Relaxed structures: AlSb/GaAs0.0625Sb0.9375 on InAs(001)

Each layer is strained to the substrate's lattice, and an alloy is one quasirandom cell.

A superlattice of the two layers (Al24As2Ga24Sb46), relaxed in r2SCAN:
96
Lattice="8.6069 0 0 0 8.6069 0 0 0 36.9488" pbc="T T T"
Al 0.001 0 0.796
Al 4.302 0 0.796
Al 0.02 4.303 0.765
Al 4.283 4.303 0.765
Sb 6.455 0 2.349
Sb 2.152 4.303 2.348
Sb 6.455 4.303 2.312
Sb 2.152 0 2.354
Al 2.152 2.153 3.907
Al 6.455 2.157 3.897
Al 6.455 6.45 3.897
Al 2.152 6.454 3.907
Sb 4.306 2.154 5.463
Sb 8.605 2.154 5.463
Sb 4.306 6.453 5.463
Sb 8.605 6.453 5.463
Al 4.305 0 7.022
Al 8.605 0 7.022
Al -0.001 4.303 7.025
Al 4.304 4.303 7.025
Sb 2.152 0 8.584
Sb 6.455 0 8.584
Sb 2.152 4.303 8.584
Sb 6.455 4.303 8.585
Al 2.152 2.153 10.147
Al 6.455 2.152 10.144
Al 2.152 6.454 10.147
Al 6.455 6.455 10.144
Sb 4.306 2.154 11.706
Sb 8.605 2.154 11.706
Sb 4.306 6.453 11.706
Sb 8.605 6.453 11.706
Al -0.001 0 13.262
Al 4.304 0 13.262
Al 4.308 4.303 13.272
Al 8.602 4.303 13.272
Sb 2.152 0 14.817
Sb 6.455 0 14.822
Sb 2.152 4.303 14.82
Sb 6.455 4.303 14.856
Al 6.455 2.131 16.407
Al 2.152 2.15 16.377
Al 2.152 6.457 16.377
Al 6.455 6.476 16.407
Sb 0.018 2.131 17.948
Sb 4.285 2.131 17.948
Sb 0.018 6.476 17.948
Sb 4.285 6.476 17.948
Ga 0.005 4.303 19.445
Ga 4.298 4.303 19.445
Ga 0.099 0 19.536
Ga 4.205 0 19.536
As 2.152 0 20.976
Sb 6.455 0 20.974
Sb 2.152 4.304 20.969
Sb 6.455 4.303 20.97
Ga 2.152 2.058 22.416
Ga 2.152 6.549 22.417
Ga 6.455 2.148 22.495
Ga 6.455 6.459 22.495
Sb 0.016 2.135 23.992
Sb 4.288 2.135 23.992
Sb 0.016 6.472 23.992
Sb 4.288 6.472 23.992
Ga 0 0 25.539
Ga 4.303 0 25.539
Ga 0.013 4.303 25.515
Ga 4.291 4.303 25.515
Sb 2.152 0 27.064
Sb 6.455 0 27.065
Sb 2.152 4.303 27.059
Sb 6.455 4.303 27.067
Ga 6.455 2.134 28.614
Ga 2.152 2.153 28.586
Ga 2.152 6.454 28.586
Ga 6.455 6.472 28.614
Sb 0.018 2.136 30.134
Sb 4.285 2.136 30.134
Sb 0.018 6.471 30.134
Sb 4.285 6.471 30.134
Ga 0.002 4.303 31.632
Ga 4.301 4.303 31.632
Ga 0.098 0 31.708
Ga 4.206 0 31.708
Sb 6.455 0 33.148
Sb 2.152 4.303 33.149
As 2.152 0 33.15
Sb 6.455 4.303 33.156
Ga 2.152 2.056 34.59
Ga 2.152 6.551 34.59
Ga 6.455 2.145 34.676
Ga 6.455 6.462 34.676
Sb 0.021 2.133 36.172
Sb 4.282 2.133 36.172
Sb 0.021 6.474 36.172
Sb 4.282 6.474 36.172
